Relaxed surfaces of Cs2Rh3S6 (C2/m)

Miller indices refer to the conventional cell with roughly a = 6.4 Å, b = 11.0 Å, c = 7.9 Å, beta = 105.5°. A slab's termination, or an adsorbate's site, needn't be the most stable one. Unless it was free, the lattice is the bulk crystal's, which may come from another functional.

A (001) slab with H added as an adsorbate (4 Cs, 1 H, 6 Rh and 12 S atoms), relaxed in RPBE with the first 12 atoms held:
23
Lattice="6.4038 0 0 -3.2005 5.5466 0 0 0 32.0154" pbc="T T F"
Cs -1.601 4.619 7.3
S 0.52 0.943 9.702
S 3.723 2.744 9.705
S 0.563 4.617 9.705
Rh 2.672 0.911 10.862
Rh -0.542 2.784 10.862
Rh 2.675 4.61 10.862
S 4.817 0.92 12.003
S 1.595 2.757 12.004
S -1.606 4.628 11.997
Cs 3.736 2.772 14.758
Cs 0.534 4.621 14.758
S 2.698 0.925 17.57
S -0.527 2.762 17.575
S 2.652 4.595 17.57
Rh -1.577 4.582 18.727
Rh 4.78 0.922 18.758
Rh 1.614 2.792 18.759
S 0.557 0.882 19.769
S 3.714 2.774 19.902
S 0.545 4.642 19.902
H 0.652 0.714 21.142
Cs -0.689 3.045 22.355

A (001) slab with H added as an adsorbate (4 Cs, 1 H, 6 Rh and 12 S atoms), relaxed in RPBE with the first 12 atoms held:
23
Lattice="6.4038 0 0 -3.2005 5.5466 0 0 0 32.0154" pbc="T T F"
Cs -1.601 4.619 7.3
S 0.52 0.943 9.702
S 3.723 2.744 9.705
S 0.563 4.617 9.705
Rh 2.672 0.911 10.862
Rh -0.542 2.784 10.862
Rh 2.675 4.61 10.862
S 4.817 0.92 12.003
S 1.595 2.757 12.004
S -1.606 4.628 11.997
Cs 3.736 2.772 14.758
Cs 0.534 4.621 14.758
S 2.636 0.919 17.604
S -0.563 2.787 17.564
S 2.646 4.601 17.579
Rh 4.722 0.94 18.648
Rh 1.573 2.777 18.742
Rh -1.601 4.604 18.749
S 3.704 2.761 19.865
S 0.56 4.645 19.856
S 0.859 0.87 20.229
H 5.873 0.718 20.299
Cs -0.707 3.199 22.369

A (001) slab with S added as an adsorbate (4 Cs, 6 Rh and 13 S atoms), relaxed in RPBE with the first 12 atoms held:
23
Lattice="6.4038 0 0 -3.2005 5.5466 0 0 0 32.0154" pbc="T T F"
Cs -1.601 4.619 7.3
S 0.52 0.943 9.702
S 3.723 2.744 9.705
S 0.563 4.617 9.705
Rh 2.672 0.911 10.862
Rh -0.542 2.784 10.862
Rh 2.675 4.61 10.862
S 4.817 0.92 12.003
S 1.595 2.757 12.004
S -1.606 4.628 11.997
Cs 3.736 2.772 14.758
Cs 0.534 4.621 14.758
S 2.694 0.913 17.534
S -0.51 2.758 17.534
S 2.699 4.643 17.531
Rh 4.805 0.916 18.715
Rh 1.626 2.791 18.683
Rh -1.553 4.603 18.706
S 0.591 0.936 19.85
S 3.738 2.766 19.771
S 0.562 4.608 19.842
S 0.722 1.015 21.907
Cs -1.581 3.398 22.795

A (001) slab (4 Cs, 6 Rh and 12 S atoms), relaxed in RPBE with the first 12 atoms held:
22
Lattice="6.4038 0 0 -3.2005 5.5466 0 0 0 32.0154" pbc="T T F"
Cs -1.601 4.619 7.3
S 0.52 0.943 9.702
S 3.723 2.744 9.705
S 0.563 4.617 9.705
Rh 2.672 0.911 10.862
Rh -0.542 2.784 10.862
Rh 2.675 4.61 10.862
S 4.817 0.92 12.003
S 1.595 2.757 12.004
S -1.606 4.628 11.997
Cs 3.736 2.772 14.758
Cs 0.534 4.621 14.758
S 2.654 0.931 17.515
S -0.529 2.771 17.524
S 2.676 4.641 17.515
Rh 4.797 0.941 18.657
Rh 1.595 2.788 18.659
Rh -1.592 4.614 18.659
S 0.545 0.909 19.819
S 3.707 2.78 19.813
S 0.549 4.653 19.812
Cs -0.544 2.798 22.221
